Relaxed surfaces of Cu3AsS4 (Pmn21)

Miller indices refer to the conventional cell with roughly a = 7.4 Å, b = 6.4 Å, c = 6.1 Å. A slab's termination, or an adsorbate's site, needn't be the most stable one. Unless it was free, the lattice is the bulk crystal's, which may come from another functional.

A (112) slab (16 As, 48 Cu and 64 S atoms), relaxed in r2SCAN+rVV10 with the first 52 atoms held:
128
Lattice="11.4797 0 0 2.2934 19.3069 0 0 0 24.4643" pbc="T T F"
As 9.255 0.981 10.327
S 5.114 2.148 10.3
As 10.401 10.634 10.327
S 6.261 11.802 10.3
As 2.948 1.722 10.739
As 4.095 11.375 10.739
S 10.231 2.963 10.754
S 11.378 12.617 10.754
Cu 8.623 4.56 10.941
Cu 9.769 14.214 10.941
S 4.51 5.769 11.02
S 5.657 15.423 11.02
Cu 2.329 5.285 11.344
Cu 3.476 14.938 11.344
S 9.704 6.484 11.418
S 10.85 16.137 11.418
Cu 8.086 8.077 11.579
S 3.921 9.297 11.587
Cu 9.233 17.731 11.579
S 5.068 18.951 11.587
S 7.891 0.459 12.04
Cu 1.707 8.914 12.044
S 9.038 10.112 12.04
Cu 2.854 18.567 12.044
Cu 6.284 2.057 12.226
S 2.197 3.193 12.238
Cu 7.431 11.711 12.226
S 3.344 12.847 12.238
Cu 11.47 2.782 12.629
Cu 12.617 12.435 12.629
S 7.286 4.045 12.712
S 8.432 13.699 12.712
As 5.712 5.615 12.905
S 1.571 6.782 12.878
As 6.859 15.268 12.905
S 2.718 16.436 12.878
As 10.885 6.356 13.317
S 6.688 7.597 13.332
As 12.032 16.009 13.317
S 7.835 17.251 13.332
Cu 5.08 9.194 13.519
Cu 6.226 18.848 13.519
S 11.3 0.75 13.598
S 12.447 10.403 13.598
Cu 9.119 0.265 13.922
Cu 10.266 9.918 13.922
S 5.014 1.464 13.996
S 6.161 11.118 13.996
Cu 3.397 3.058 14.157
S 10.711 4.278 14.165
Cu 4.543 12.711 14.157
S 11.858 13.931 14.165
S 10.241 4.578 7.144
S 4.109 4.746 7.355
As 2.338 6.182 7.489
As 3.543 15.602 7.476
S 5.054 14.054 7.558
S 9.809 6.58 7.736
S 10.819 16.774 7.719
As 8.702 16.479 7.842
Cu 2.886 3.132 7.928
As 7.441 6.579 7.949
Cu 8.773 3.31 8.126
S 3.515 7.985 8.081
S 4.676 17.497 8.055
S 9.364 10.54 8.334
S 8.202 1.191 8.395
Cu 8.7 12.548 8.497
S 3.012 11.526 8.835
Cu 3.293 18.969 8.824
S 1.521 1.848 8.872
Cu 11.499 3.676 8.883
Cu 2.148 9.467 8.914
S 7.296 4.665 9.123
Cu 7.322 10.209 9.233
S 8.464 14.539 9.16
Cu 6.235 0.586 9.26
Cu 5.067 4.251 9.364
S 1.241 5.552 9.437
Cu 6.29 13.963 9.378
S 2.3 15.228 9.447
Cu 1.638 13.144 9.511
Cu 10.984 6.971 9.607
S 6.941 8.057 9.617
Cu 12.039 16.652 9.559
S 8.03 17.802 9.646
Cu 4.676 7.79 10.008
Cu 5.808 17.439 9.991
S 13.066 18.614 10.147
S 11.912 8.967 10.151
S 4.262 5.106 14.657
Cu 9.591 13.789 14.726
S 5.483 14.751 14.656
Cu 8.419 4.052 14.759
S 10.053 7.808 14.812
S 11.242 17.519 14.847
Cu 2.471 6.52 14.986
Cu 3.688 16.177 14.963
S 3.631 8.509 15.139
S 4.747 18.231 15.156
Cu 7.796 7.216 15.325
S 9.43 11.56 15.308
Cu 9.025 17.171 15.315
S 8.374 1.847 15.383
As 2.247 10.274 15.511
As 1.001 0.645 15.555
Cu 0.838 4.273 15.684
Cu 2.015 13.869 15.651
Cu 6.005 5.292 15.869
As 6.252 1.676 15.998
S 2.116 2.508 15.978
As 7.324 11.044 15.971
S 3.293 12.137 16.007
Cu 7.096 14.261 16.134
Cu 5.49 8.481 16.182
Cu 6.561 18.507 16.218
Cu 11.702 7.812 16.298
S 9.016 15.194 16.322
Cu 12.92 17.509 16.319
Cu 10.773 10.447 16.517
S 7.989 5.348 16.552
S 2.48 15.663 16.741
S 1.37 6.018 16.825
S 8.574 18.865 16.808
S 7.455 8.989 16.85
S 11.173 0.174 17.16
S 12.566 9.641 17.315
S 6.62 12.469 17.374

A (102) slab (8 As, 24 Cu and 32 S atoms), relaxed in r2SCAN+rVV10 with the first 24 atoms held:
64
Lattice="6.3773 0 0 0 15.8938 0 0 0 26.1713" pbc="T T F"
As 1.084 1.172 11.305
S 4.222 7.132 11.295
Cu 5.359 9.124 11.293
S 2.155 15.086 11.298
S 5.369 0.875 12.019
Cu 4.285 2.878 11.967
Cu 2.093 10.834 11.97
S 1.103 8.807 12.055
S 2.155 2.572 12.704
Cu 1.019 4.564 12.702
S 4.222 10.526 12.707
As 5.293 12.506 12.714
Cu 4.285 6.274 13.38
S 1.008 12.209 13.428
Cu 2.093 14.212 13.376
S 5.275 4.247 13.464
Cu 5.359 0.004 14.111
S 2.155 5.966 14.117
As 1.084 7.946 14.123
S 4.222 13.906 14.114
Cu 2.093 1.714 14.789
S 5.369 7.649 14.837
Cu 4.285 9.652 14.785
S 1.103 15.581 14.873
As 5.264 14.78 6.813
S 4.165 12.95 7.144
S 0.934 14.369 7.707
Cu 2.056 0.245 8.233
As 1.018 10.366 8.308
S 4.251 0.341 8.419
S 1.967 8.417 8.489
Cu 5.311 2.172 8.971
Cu 4.28 11.982 9.123
S 1.147 2.055 9.173
S 5.362 10.017 9.255
As 5.298 5.981 9.644
Cu 2.107 3.975 9.744
Cu 1.037 13.639 9.824
S 4.296 3.895 9.899
S 2.15 11.67 9.911
Cu 2.121 7.512 10.492
Cu 4.289 15.39 10.523
S 5.305 13.385 10.598
S 0.929 5.561 10.659
S 4.214 1.36 15.535
As 5.293 3.361 15.528
S 2.155 9.403 15.556
Cu 0.917 11.395 15.626
S 1.065 3.103 16.249
Cu 4.31 12.966 16.248
Cu 1.983 5.259 16.342
S 5.237 10.982 16.285
Cu 5.875 6.486 16.693
S 4.223 4.851 16.915
Cu 1.702 7.919 17.029
S 2.145 12.755 16.96
As 1.071 14.692 16.968
S 5.353 14.413 17.632
Cu 4.321 0.578 17.726
Cu 0.534 1.874 18.053
S 1.103 6.249 18.165
S 2.102 0.207 18.307
Cu 4.724 3.364 18.385
S 5.263 1.641 19.472

A (100) slab (4 As, 12 Cu and 16 S atoms), relaxed in r2SCAN+rVV10 with the first 16 atoms held:
32
Lattice="6.1057 0 0 0 6.3773 0 0 0 26.985" pbc="T T F"
S 0.815 1.103 10.739
As 3.055 1.084 10.739
S 3.828 5.369 10.739
Cu 6.095 5.359 10.739
Cu 6.064 2.093 12.578
S 3.809 2.155 12.569
S 0.756 4.222 12.577
Cu 3.011 4.285 12.568
S 0.775 1.008 14.407
Cu 3.042 1.019 14.407
As 0.002 5.293 14.407
S 3.867 5.275 14.407
Cu 6.064 2.093 16.236
S 3.809 2.155 16.245
S 0.756 4.222 16.238
Cu 3.011 4.285 16.246
As 0.054 5.257 6.923
S 0.709 1.022 7.049
S 3.91 5.289 6.969
Cu 2.817 0.725 7.585
Cu 3.028 4.347 8.821
Cu 6.097 2.14 8.881
S 3.843 2.189 8.932
S 0.756 4.276 8.904
S 0.788 1.057 18.092
As 3.073 1.083 18.093
S 3.821 5.339 18.118
Cu 0.002 5.27 18.185
Cu 6.065 2.703 19.299
Cu 2.653 3.951 19.462
S 3.928 2.178 19.815
S 0.698 4.538 20.164

A (012) slab (8 As, 24 Cu and 32 S atoms), relaxed in r2SCAN+rVV10 with the first 24 atoms held:
64
Lattice="7.3371 0 0 0 14.1407 0 0 0 24.6792" pbc="T T F"
S 3.669 0.028 10.549
S 0 14.067 10.554
Cu 3.669 11.899 10.72
As 0 11.845 10.76
Cu 1.839 3.846 11.156
Cu 5.498 3.846 11.156
S 3.669 5.178 11.425
S 0 5.109 11.501
S 1.83 11.205 11.903
S 5.507 11.205 11.903
Cu 1.829 8.94 12.102
Cu 5.508 8.94 12.102
Cu 0 0.914 12.594
As 3.669 0.979 12.577
S 1.838 2.27 12.795
S 5.499 2.27 12.795
S 0 8.315 13.308
S 3.669 8.417 13.302
As 0 6.093 13.514
Cu 3.669 6.147 13.474
Cu 1.839 12.235 13.909
Cu 5.498 12.235 13.909
S 3.669 13.566 14.178
S 0 13.498 14.254
As 3.669 12.45 6.77
S 1.944 13.828 7.218
S 5.393 13.828 7.218
Cu 0 12.836 7.525
As 0 3.407 7.711
S 0 5.555 7.773
S 3.669 5.775 7.815
Cu 3.669 3.695 8.596
S 3.669 11.029 8.614
S 0 10.893 8.664
Cu 1.904 9.789 8.929
Cu 5.433 9.789 8.929
S 1.739 2.784 9.172
S 5.598 2.784 9.172
Cu 1.831 0.527 9.304
Cu 5.506 0.527 9.304
Cu 0 6.562 9.736
As 3.669 6.664 9.735
S 1.793 7.946 10.066
S 5.544 7.946 10.066
S 1.85 5.428 14.668
S 5.488 5.428 14.668
Cu 1.944 3.109 14.931
Cu 5.394 3.109 14.931
As 3.669 9.26 15.37
Cu 0 9.042 15.514
S 1.824 10.536 15.513
S 5.514 10.536 15.513
S 0 2.672 16.011
S 3.669 2.795 16.241
As 0 0.508 16.274
Cu 3.669 0.548 16.291
Cu 1.565 6.891 16.32
Cu 5.772 6.891 16.32
Cu 2.329 12.332 16.564
Cu 5.008 12.332 16.564
S 3.669 7.699 16.894
S 0 7.885 17.426
S 1.774 0.012 17.531
S 5.564 0.012 17.531

A (212) slab (10 As, 30 Cu and 40 S atoms), relaxed in r2SCAN+rVV10 with the first 32 atoms held:
80
Lattice="9.5453 0 0 -3.9055 13.5907 0 0 0 26.0891" pbc="T T F"
Cu 0.574 0.738 10.921
As 1.951 4.157 10.946
Cu 3.386 7.532 10.915
Cu 4.78 11.011 10.914
S 4.835 1.009 11.475
S 6.229 4.434 11.477
S -1.897 7.802 11.47
S -0.521 11.151 11.538
As 6.724 0.208 12.399
Cu 8.158 3.604 12.36
Cu 0.007 6.938 12.412
Cu 1.441 10.401 12.366
S 1.457 0.342 12.983
S 2.876 3.757 12.958
S 4.252 7.236 12.979
S 5.702 10.554 12.963
Cu 3.386 1.547 13.117
Cu 4.78 5.026 13.116
Cu 6.213 8.344 13.123
As -1.954 11.763 13.148
S 7.649 1.817 13.672
S -0.521 5.166 13.74
S 0.929 8.614 13.677
S 2.324 12.04 13.679
Cu 0.007 0.953 14.615
Cu 1.441 4.416 14.568
As 2.819 7.814 14.601
Cu 4.253 11.209 14.562
S 4.252 1.251 15.181
S 5.702 4.569 15.165
S 7.097 7.947 15.185
S -1.03 11.363 15.161
S 4.845 12.924 7.269
As -2.818 12.162 8
S 6.701 2.073 8.575
S -1.499 5.66 8.574
S 0.1 9.121 8.573
As 2.112 10.15 8.601
S 1.395 12.268 8.592
Cu 3.286 13.516 8.741
Cu 8.169 3.512 9.152
Cu 0.155 7.026 9.182
S 1.999 0.209 9.259
S 4.85 7.02 9.289
S 6.164 10.4 9.273
S 3.264 3.526 9.392
Cu 5.274 2.801 10.087
Cu -1.452 9.644 10.118
As 6.608 6.248 10.165
Cu -0.045 12.949 10.189
S 4.289 13.2 10.732
S 0.028 2.929 10.763
S 1.474 6.373 10.807
S 2.86 9.762 10.763
Cu 6.212 2.353 15.357
Cu 0.912 12.66 15.356
As 7.638 5.746 15.508
Cu -0.457 9.103 15.45
S 0.89 2.644 15.85
S 3.856 9.369 15.896
S 2.404 6.013 15.959
S 5.118 12.755 15.976
Cu -2.282 12.539 16.542
Cu 5.398 7.95 16.668
As 2.779 1.959 16.839
Cu 4.421 5.306 16.923
Cu 2.066 9.955 17.058
S 7.335 1.933 17.338
S 2.025 12.153 17.344
Cu 0.867 6.611 17.469
S 0.367 8.729 17.472
Cu -0.468 3.29 17.553
As 3.946 13.322 17.836
Cu 7.821 5.684 17.947
Cu 5.499 2.759 18.008
Cu 0.205 13.015 17.982
S 2.195 0.297 18.238
S 3.537 3.581 18.162
S 5.816 6.505 18.245
S 0.183 4.976 18.715

A (212) slab (10 As, 30 Cu and 40 S atoms), relaxed in r2SCAN+rVV10 with the first 32 atoms held:
80
Lattice="9.5453 0 0 -3.9055 13.5907 0 0 0 26.0891" pbc="T T F"
Cu 0.574 0.738 10.921
As 1.951 4.157 10.946
Cu 3.386 7.532 10.915
Cu 4.78 11.011 10.914
S 4.835 1.009 11.475
S 6.229 4.434 11.477
S -1.897 7.802 11.47
S -0.521 11.151 11.538
As 6.724 0.208 12.399
Cu 8.158 3.604 12.36
Cu 0.007 6.938 12.412
Cu 1.441 10.401 12.366
S 1.457 0.342 12.983
S 2.876 3.757 12.958
S 4.252 7.236 12.979
S 5.702 10.554 12.963
Cu 3.386 1.547 13.117
Cu 4.78 5.026 13.116
Cu 6.213 8.344 13.123
As -1.954 11.763 13.148
S 7.649 1.817 13.672
S -0.521 5.166 13.74
S 0.929 8.614 13.677
S 2.324 12.04 13.679
Cu 0.007 0.953 14.615
Cu 1.441 4.416 14.568
As 2.819 7.814 14.601
Cu 4.253 11.209 14.562
S 4.252 1.251 15.181
S 5.702 4.569 15.165
S 7.097 7.947 15.185
S -1.03 11.363 15.161
S 4.825 12.659 7.283
As -2.727 12.058 7.959
S 6.686 2.054 8.598
S -1.5 5.652 8.572
S 0.128 9.136 8.554
As 2.152 10.158 8.595
S 1.453 12.287 8.593
Cu 3.394 13.535 8.696
Cu 8.165 3.498 9.167
Cu 0.151 7.038 9.174
S 1.973 0.143 9.269
S 4.845 7.014 9.29
S 6.194 10.361 9.322
S 3.261 3.532 9.392
Cu 5.268 2.807 10.096
Cu -1.405 9.612 10.126
As 6.609 6.244 10.159
Cu -0.021 12.934 10.163
S 4.298 13.191 10.739
S 0.035 2.927 10.778
S 1.471 6.376 10.803
S 2.861 9.763 10.772
Cu 6.212 2.352 15.356
Cu -0.458 9.095 15.449
Cu 0.913 12.66 15.356
As 7.639 5.742 15.51
S 0.887 2.647 15.85
S 3.85 9.372 15.893
S 2.402 6.017 15.959
S 5.115 12.757 15.976
Cu -2.284 12.541 16.54
Cu 5.394 7.958 16.662
As 2.777 1.962 16.839
Cu 4.412 5.311 16.931
Cu 2.063 9.957 17.059
S 7.334 1.939 17.339
S 2.022 12.155 17.348
Cu 0.862 6.62 17.467
S 0.355 8.738 17.477
Cu -0.471 3.297 17.551
As 3.942 13.325 17.837
Cu 5.496 2.769 17.999
Cu 7.826 5.693 17.953
Cu 0.199 13.016 17.977
S 2.191 0.3 18.239
S 3.533 3.584 18.164
S 5.822 6.514 18.233
S 0.188 4.979 18.715

A (112) slab (8 As, 24 Cu and 32 S atoms), relaxed in r2SCAN+rVV10 with the first 24 atoms held:
64
Lattice="9.7213 0 0 -1.3541 11.3996 0 0 0 24.0613" pbc="T T F"
As 2.126 10.06 10.336
S 1.388 5.745 10.351
Cu -0.008 3.96 10.538
S 7.644 11.133 10.617
Cu 8.383 9.024 10.941
S 7.676 4.807 11.015
Cu 6.284 3.012 11.176
S 4.21 10.132 11.184
S 4.151 3.717 11.637
Cu 4.852 7.978 11.641
Cu 2.754 1.933 11.823
S 0.753 9.14 11.835
Cu 1.423 6.997 12.226
S 0.661 2.693 12.309
As 9.01 0.945 12.502
S 6.985 8.095 12.475
S 6.926 1.681 12.929
As 7.664 5.995 12.914
Cu 4.176 11.295 13.116
S 3.46 7.068 13.195
Cu 4.199 4.96 13.519
S 3.492 0.742 13.593
S 0.026 6.067 13.762
Cu 0.746 10.347 13.754
As 7.712 8.995 7.059
S -0.639 10.675 7.12
S 7.104 4.732 7.313
As 7.552 2.641 7.443
S 5.717 9.911 7.662
S 3.645 4.024 7.942
Cu 1.738 3.116 8.172
S 2.153 8.956 8.433
Cu 4.333 8.446 8.469
S -0.223 2.605 8.77
Cu 0.598 0.517 8.928
Cu 4.148 2.029 8.868
S 8.264 7.832 9.034
Cu 0.692 7.41 9.099
S 6.316 1.807 9.247
Cu 7.047 5.942 9.164
Cu 5.631 11.06 9.586
S 4.985 6.775 9.726
S 2.697 0.747 9.89
As 3.53 5.081 9.905
Cu 0.374 3.827 14.344
S 8.331 11.043 14.253
S 6.304 5.01 14.43
Cu 7.16 9.071 14.558
S 5.007 9.928 14.742
Cu 7.076 2.829 14.901
S 2.638 3.949 14.888
As 3.419 8.348 15.108
Cu -0.151 7.67 15.281
As 3.365 1.918 15.56
S 1.435 9.149 15.593
Cu 0.123 1.357 15.671
Cu 5.992 0.318 15.82
Cu 6.116 6.649 15.915
S 8.88 3.225 16.108
Cu 3.588 5.4 16.111
S 7.764 8.013 16.399
S 5.384 2.256 16.459
S 1.985 1.078 16.928
S 4.183 7.272 16.914

A (101) slab (6 As, 18 Cu and 24 S atoms), relaxed in r2SCAN+rVV10 with the first 18 atoms held:
48
Lattice="6.3773 0 0 0 9.5453 0 0 0 28.2197" pbc="T T F"
Cu 5.359 0.007 11.763
Cu 1.019 4.78 11.763
S 5.275 4.252 12.398
S 1.103 9.024 12.398
Cu 2.093 1.441 12.916
Cu 4.285 6.213 12.916
S 4.222 0.929 13.529
S 2.155 5.702 13.529
As 5.293 2.819 14.12
As 1.084 7.591 14.12
S 1.008 2.324 14.714
S 5.369 7.097 14.714
Cu 2.093 4.253 15.256
Cu 4.285 9.026 15.256
S 4.222 3.743 15.87
S 2.155 8.516 15.87
Cu 1.019 0.874 16.456
Cu 5.359 5.647 16.456
S 5.094 7.84 7.516
S 1.13 3.283 7.663
Cu 0.55 8.789 8.001
Cu 4.523 0.142 8.613
S 4.281 4.728 8.733
Cu 2.115 4.971 8.742
S 2.276 0.145 8.839
As 1.145 2.054 9.388
As 5.211 6.588 9.395
S 0.981 6.28 10.05
S 5.424 1.498 10.053
Cu 2.102 8.202 10.535
Cu 4.281 3.417 10.554
S 2.17 2.885 11.204
S 4.216 7.622 11.154
S 5.266 0.376 17.105
S 1.116 5.128 17.124
Cu 4.373 2.376 17.703
Cu 1.946 7.173 17.701
S 2.188 1.816 18.148
S 4.146 6.657 18.071
As 5.279 8.43 18.825
As 1.19 3.707 18.895
Cu 2.204 0.05 19.487
S 5.4 3.435 19.504
Cu 3.943 5.076 19.564
S 0.88 7.869 19.583
Cu 4.921 1.512 20.231
S 4.122 9.124 20.602
S 2.16 4.437 20.65

A (120) slab (8 As, 24 Cu and 32 S atoms), relaxed in r2SCAN+rVV10:
64
Lattice="6.1057 0 0 0 16.0001 0 0 0 25.3107" pbc="T T F"
As 3.039 13.541 6.919
S 0.775 13.67 7.137
S 3.707 15.667 7.225
S 0.756 4.171 7.789
Cu 5.806 15.446 7.867
S 3.84 6.438 8.103
S 0.786 10.345 8.058
Cu 2.851 4.465 8.428
Cu 5.94 6.006 8.676
Cu 6.063 12.275 8.706
S 3.782 12.51 8.857
Cu 2.691 10.572 9.008
Cu 3.095 0.647 9.143
S 0.839 0.782 9.162
S 3.881 2.787 9.386
As 0.03 2.895 9.442
As 3.119 7.229 10.025
S 0.846 7.367 10.056
Cu 0.279 9.632 10.055
S 3.965 9.299 10.287
S 0.747 13.375 10.662
Cu 2.999 13.422 10.76
Cu 0.018 15.528 10.902
S 3.851 15.517 10.956
Cu 3.063 3.749 11.305
S 0.791 3.799 11.376
Cu 6.1 5.93 11.601
S 3.834 5.893 11.715
S 0.785 10.121 12.217
Cu 3.059 10.125 12.222
As 0.02 12.24 12.452
S 3.88 12.215 12.475
S 0.827 0.42 12.836
As 3.073 0.395 12.859
Cu 0.006 2.51 13.089
S 3.838 2.514 13.094
S 0.781 6.743 13.595
Cu 3.048 6.705 13.71
S 3.844 8.837 13.935
Cu 0.01 8.886 14.006
S 0.798 13.119 14.355
Cu 3.071 13.108 14.409
Cu 6.052 15.214 14.551
S 3.8 15.26 14.649
S 0.912 3.337 15.023
Cu 3.331 3.004 15.256
S 3.899 5.268 15.255
As 0.066 5.406 15.286
As 3.083 9.741 15.868
S 0.828 9.848 15.925
S 3.891 11.853 16.149
Cu 0.042 11.989 16.167
Cu 5.744 2.063 16.302
S 0.73 0.125 16.454
Cu 3.01 0.36 16.605
Cu 2.888 6.63 16.635
Cu 5.904 8.17 16.882
S 0.787 6.198 17.208
S 3.839 2.29 17.253
Cu 2.753 13.19 17.444
S 3.809 8.465 17.522
S 0.654 12.969 18.086
S 3.827 14.966 18.174
As 6.092 15.094 18.392

A (010) slab (4 As, 12 Cu and 16 S atoms), relaxed in r2SCAN+rVV10:
32
Lattice="6.1057 0 0 0 7.3371 0 0 0 24.878" pbc="T T F"
As 3.08 0 6.9
S 0.809 3.669 6.881
S 0.881 0 7.313
Cu 2.83 3.669 7.643
Cu 0.028 1.981 8.064
Cu 0.028 5.356 8.064
S 3.844 1.77 8.212
S 3.844 5.568 8.212
S 0.739 1.84 10.269
Cu 3.004 1.834 10.309
S 0.739 5.497 10.269
Cu 3.004 5.503 10.309
S 3.804 0 11.399
Cu 6.078 0 11.398
S 3.843 3.669 11.361
As 6.094 3.669 11.367
S 0.791 0 13.517
As 3.041 0 13.511
S 0.751 3.669 13.479
Cu 3.025 3.669 13.48
S 3.792 1.829 14.609
Cu 6.057 1.834 14.569
S 3.792 5.508 14.609
Cu 6.057 5.503 14.569
S 0.791 1.899 16.666
S 0.791 5.438 16.666
Cu 3.08 1.687 16.814
Cu 3.08 5.65 16.814
Cu 5.883 0 17.235
S 3.934 3.669 17.565
S 3.862 0 17.997
As 0.027 3.669 17.978

A (100) slab (4 As, 12 Cu and 16 S atoms), relaxed in r2SCAN+rVV10:
32
Lattice="6.1057 0 0 0 6.3773 0 0 0 28.8219" pbc="T T F"
S 0.522 2.924 7.539
Cu 2.153 4.197 8.121
S 3.825 5.469 8.587
As 3.295 1.397 8.68
S 0.952 1.258 8.811
Cu 5.766 4.448 9.007
Cu 3.294 4.278 10.495
S 3.902 2.078 10.727
Cu 0.086 2.056 10.771
S 0.933 4.251 10.835
S 3.946 5.22 12.492
Cu 3.106 0.946 12.564
S 0.849 1.015 12.618
As 0.08 5.289 12.628
S 3.874 2.14 14.362
Cu 3.082 4.286 14.361
Cu 0.029 2.091 14.461
S 0.822 4.237 14.46
As 3.133 1.088 16.194
S 3.902 5.363 16.204
S 0.893 1.157 16.33
Cu 0.053 5.431 16.258
S 3.986 2.126 17.987
S 0.85 4.299 18.095
Cu 3.139 4.321 18.051
Cu 0.241 2.099 18.327
Cu 2.714 1.93 19.815
S 4.005 5.119 20.011
As 0.242 4.981 20.142
S 0.772 0.908 20.235
Cu 5.206 2.18 20.701
S 3.575 3.454 21.283

A (110) slab (10 As, 30 Cu and 40 S atoms), relaxed in r2SCAN+rVV10 with the first 32 atoms held:
80
Lattice="6.1057 0 0 0 9.7213 0 0 0 37.3376" pbc="T T F"
As 0.002 0.703 14.24
S 3.867 0.691 14.227
S 0.756 8.341 14.633
Cu 3.011 8.375 14.686
Cu 6.064 4.168 15.438
S 3.809 4.216 15.48
S 0.775 2.076 15.82
Cu 3.042 2.083 15.828
S 3.828 7.706 16.704
Cu 6.095 7.699 16.697
S 0.756 5.566 17.045
Cu 3.011 5.614 17.086
Cu 6.064 1.407 17.838
S 3.809 1.441 17.891
S 0.815 9.091 18.298
As 3.055 9.079 18.284
S 3.867 4.875 19.04
As 0.002 4.887 19.054
S 0.756 2.803 19.446
Cu 3.011 2.837 19.499
S 3.809 8.399 20.293
Cu 6.064 8.352 20.252
S 0.775 6.26 20.633
Cu 3.042 6.267 20.641
S 3.828 2.168 21.518
Cu 6.095 2.161 21.51
S 0.756 0.028 21.858
Cu 3.011 0.076 21.899
S 3.809 5.625 22.704
Cu 6.064 5.591 22.652
As 3.055 3.541 23.097
S 0.815 3.553 23.111
S 3.77 9.154 7
S 0.746 6.821 7.454
Cu 5.849 8.8 7.641
Cu 2.829 7.37 7.933
S 3.754 2.802 8.182
S 0.788 0.815 8.493
As 3.059 0.764 8.617
Cu 5.832 2.695 8.86
S 3.877 6.162 9.423
As 0.016 6.261 9.461
Cu 3.096 4.094 9.906
S 0.833 4.227 9.94
Cu 6.054 0.063 10.481
S 3.805 0.041 10.639
Cu 3.041 7.619 10.965
S 0.774 7.698 11.005
S 3.846 3.497 11.939
Cu 0.003 3.51 11.954
S 0.753 1.373 12.214
Cu 3.004 1.402 12.262
Cu 6.066 6.973 12.994
S 3.808 6.993 13.057
S 0.82 4.949 13.513
As 3.06 4.91 13.476
S 3.873 9.016 23.825
As 0.007 9.055 23.862
S 0.755 6.973 24.281
Cu 3.013 6.993 24.343
Cu 6.056 2.842 25.075
S 3.806 2.872 25.124
S 0.793 0.747 25.399
Cu 3.056 0.735 25.383
S 3.827 6.267 26.333
Cu 6.094 6.347 26.372
S 0.752 4.203 26.698
Cu 3.001 4.181 26.856
S 3.886 0.017 27.398
Cu 0.043 0.15 27.432
As 3.069 7.705 27.876
S 0.824 7.804 27.915
Cu 2.779 1.549 28.478
As 0.006 3.48 28.72
S 3.841 3.429 28.844
S 0.701 1.442 29.156
Cu 5.882 6.596 29.404
Cu 2.797 5.165 29.696
S 3.799 7.144 29.884
S 0.717 4.811 30.338
